Relaxed structures from a DFT study of S at the Σ11 (332)[1-10] symmetric tilt grain boundary in fcc Cu

They can include metastable forms and reference structures, such as a clean host or a free molecule. Learned potentials proposed many of the starting structures, and made any amorphous part.

A slab (Cu248S), relaxed in r2SCAN with the first 40 atoms held:
249
Lattice="10.1135 0 0 5.0567 11.8591 0 0 0 36.2" pbc="T T F"
Cu 3.795 3.041 16.538
Cu 6.323 3.041 16.538
Cu 8.852 3.041 16.538
Cu 11.379 3.041 16.538
Cu 2.531 0.816 16.65
Cu 5.059 0.816 16.65
Cu 7.587 0.816 16.65
Cu 10.115 0.816 16.65
Cu 6.323 10.397 17.02
Cu 8.852 10.397 17.02
Cu 11.379 10.397 17.02
Cu 13.908 10.397 17.02
Cu 3.795 6.149 17.54
Cu 6.323 6.149 17.54
Cu 8.852 6.149 17.54
Cu 11.379 6.149 17.54
Cu 5.059 8.313 17.496
Cu 7.587 8.313 17.496
Cu 10.115 8.313 17.496
Cu 12.644 8.313 17.496
Cu 1.266 0.22 18.663
Cu 3.795 0.22 18.663
Cu 6.323 0.22 18.663
Cu 8.852 0.22 18.663
Cu 2.531 2.384 18.707
Cu 5.059 2.384 18.707
Cu 7.587 2.384 18.707
Cu 10.115 2.384 18.707
Cu 3.795 4.467 19.183
Cu 6.323 4.467 19.183
Cu 8.852 4.467 19.183
Cu 11.379 4.467 19.183
Cu 5.059 6.745 19.553
Cu 7.587 6.745 19.553
Cu 10.115 6.745 19.553
Cu 12.644 6.745 19.553
Cu 6.323 8.971 19.665
Cu 8.852 8.971 19.665
Cu 11.379 8.971 19.665
Cu 13.908 8.971 19.665
S 12.642 10.755 4.956
Cu 11.299 11.666 6.423
Cu 13.982 11.668 6.423
Cu 6.347 11.584 6.512
Cu 8.819 11.583 6.512
Cu 12.64 9.381 6.704
Cu 7.583 9.448 6.794
Cu 5.074 9.451 6.8
Cu 10.092 9.451 6.8
Cu 6.322 7.304 7.149
Cu 8.845 7.304 7.149
Cu 3.801 7.283 7.156
Cu 11.366 7.283 7.155
Cu 2.527 5.15 7.503
Cu 5.059 5.151 7.503
Cu 7.583 5.156 7.503
Cu 10.108 5.151 7.503
Cu 3.793 3.013 7.858
Cu 6.32 3.006 7.854
Cu 8.848 3.005 7.854
Cu 11.375 3.013 7.858
Cu 2.527 0.915 8.269
Cu 5.055 0.896 8.252
Cu 7.584 0.896 8.254
Cu 10.112 0.897 8.252
Cu 6.314 10.573 8.7
Cu 8.855 10.573 8.699
Cu 11.382 10.587 8.666
Cu 13.899 10.588 8.666
Cu 5.05 8.395 9.027
Cu 7.585 8.389 9.039
Cu 10.119 8.395 9.027
Cu 12.642 8.412 8.99
Cu 3.791 6.214 9.397
Cu 6.32 6.218 9.394
Cu 8.848 6.218 9.394
Cu 11.378 6.213 9.396
Cu 2.529 4.048 9.761
Cu 5.059 4.048 9.758
Cu 7.585 4.048 9.756
Cu 10.112 4.048 9.758
Cu 1.264 1.912 10.183
Cu 3.796 1.911 10.183
Cu 6.322 1.909 10.176
Cu 8.851 1.909 10.176
Cu 5.058 11.644 10.597
Cu 7.588 11.643 10.587
Cu 10.117 11.644 10.596
Cu 12.644 11.643 10.589
Cu 6.323 9.471 10.934
Cu 8.854 9.471 10.934
Cu 11.382 9.474 10.921
Cu 13.907 9.475 10.921
Cu 5.058 7.301 11.279
Cu 7.588 7.297 11.288
Cu 10.118 7.301 11.279
Cu 12.644 7.306 11.27
Cu 3.796 5.125 11.656
Cu 6.325 5.126 11.656
Cu 8.852 5.126 11.655
Cu 11.38 5.125 11.656
Cu 2.53 2.978 12.074
Cu 5.059 2.977 12.069
Cu 7.586 2.976 12.066
Cu 10.113 2.977 12.068
Cu 1.267 0.859 12.525
Cu 3.79 0.858 12.525
Cu 6.322 0.859 12.525
Cu 8.849 0.859 12.525
Cu 5.055 10.542 12.85
Cu 10.115 10.543 12.849
Cu 12.642 10.543 12.845
Cu 7.585 10.543 12.851
Cu 3.79 8.378 13.181
Cu 6.319 8.377 13.186
Cu 8.848 8.377 13.186
Cu 11.377 8.378 13.181
Cu 5.056 6.21 13.541
Cu 7.585 6.207 13.546
Cu 10.113 6.21 13.542
Cu 12.641 6.209 13.539
Cu 3.794 4.031 13.949
Cu 6.322 4.031 13.947
Cu 8.849 4.031 13.948
Cu 11.377 4.031 13.95
Cu 2.529 1.956 14.472
Cu 5.056 1.955 14.467
Cu 7.586 1.956 14.47
Cu 10.115 1.955 14.467
Cu 6.322 11.604 14.767
Cu 8.852 11.604 14.767
Cu 11.38 11.604 14.766
Cu 13.907 11.604 14.766
Cu 5.058 9.426 15.108
Cu 7.586 9.426 15.11
Cu 10.115 9.426 15.108
Cu 12.643 9.426 15.108
Cu 3.794 7.3 15.437
Cu 6.323 7.3 15.439
Cu 8.851 7.3 15.439
Cu 11.38 7.301 15.437
Cu 2.53 5.07 15.774
Cu 5.059 5.07 15.775
Cu 7.587 5.069 15.777
Cu 10.115 5.071 15.775
Cu 5.059 10.998 20.427
Cu 7.587 10.998 20.427
Cu 10.115 10.999 20.427
Cu 12.644 10.998 20.427
Cu 1.266 1.371 20.764
Cu 3.794 1.371 20.764
Cu 6.323 1.371 20.764
Cu 8.851 1.371 20.764
Cu 2.529 3.498 21.093
Cu 5.057 3.498 21.094
Cu 7.586 3.498 21.094
Cu 10.115 3.498 21.094
Cu 3.794 5.676 21.437
Cu 6.322 5.676 21.437
Cu 8.85 5.676 21.437
Cu 11.379 5.676 21.436
Cu 5.057 7.885 21.736
Cu 7.585 7.886 21.736
Cu 10.114 7.885 21.735
Cu 12.642 7.885 21.735
Cu 6.321 9.959 22.258
Cu 8.85 9.959 22.258
Cu 11.378 9.959 22.258
Cu 13.906 9.959 22.258
Cu 2.527 0.277 22.658
Cu 5.056 0.278 22.658
Cu 7.584 0.277 22.658
Cu 10.112 0.278 22.658
Cu 1.263 2.449 23.016
Cu 3.791 2.449 23.016
Cu 6.319 2.449 23.016
Cu 8.848 2.449 23.016
Cu 2.528 4.617 23.352
Cu 5.056 4.617 23.353
Cu 7.584 4.617 23.353
Cu 10.113 4.617 23.353
Cu 3.792 6.791 23.68
Cu 6.321 6.791 23.68
Cu 8.849 6.791 23.68
Cu 11.377 6.79 23.68
Cu 5.058 8.905 24.141
Cu 7.586 8.905 24.141
Cu 10.114 8.905 24.14
Cu 12.643 8.905 24.14
Cu 6.323 11.055 24.549
Cu 8.852 11.055 24.549
Cu 11.38 11.055 24.549
Cu 13.909 11.055 24.549
Cu 2.531 1.368 24.916
Cu 5.059 1.368 24.916
Cu 7.588 1.369 24.916
Cu 10.116 1.368 24.916
Cu 3.795 3.544 25.267
Cu 6.324 3.544 25.267
Cu 8.852 3.544 25.267
Cu 11.38 3.544 25.267
Cu 2.531 5.72 25.612
Cu 5.059 5.72 25.613
Cu 7.588 5.719 25.613
Cu 10.116 5.72 25.612
Cu 3.794 7.84 26.036
Cu 6.322 7.84 26.036
Cu 8.851 7.84 26.036
Cu 11.379 7.84 26.036
Cu 5.058 9.981 26.448
Cu 7.586 9.982 26.449
Cu 10.114 9.981 26.448
Cu 12.643 9.981 26.448
Cu 1.264 0.289 26.811
Cu 3.792 0.289 26.811
Cu 6.321 0.289 26.81
Cu 8.849 0.289 26.81
Cu 2.528 2.461 27.165
Cu 5.057 2.461 27.165
Cu 7.585 2.461 27.165
Cu 10.114 2.461 27.165
Cu 3.792 4.645 27.503
Cu 6.32 4.644 27.503
Cu 8.849 4.645 27.503
Cu 11.377 4.645 27.503
Cu 5.055 6.835 27.965
Cu 7.583 6.835 27.965
Cu 10.112 6.835 27.965
Cu 12.64 6.835 27.965
Cu 6.319 8.95 28.354
Cu 8.848 8.95 28.353
Cu 11.376 8.95 28.353
Cu 13.905 8.95 28.354
Cu 5.055 11.094 28.704
Cu 7.583 11.094 28.705
Cu 10.111 11.094 28.704
Cu 12.64 11.094 28.704
Cu 1.262 1.381 29.057
Cu 3.791 1.381 29.057
Cu 6.319 1.381 29.056
Cu 8.848 1.381 29.057
Cu 2.526 3.518 29.407
Cu 5.055 3.518 29.407
Cu 7.583 3.518 29.407
Cu 10.112 3.518 29.407
Cu 3.79 5.633 29.709
Cu 6.319 5.633 29.709
Cu 8.847 5.634 29.709
Cu 11.376 5.634 29.709
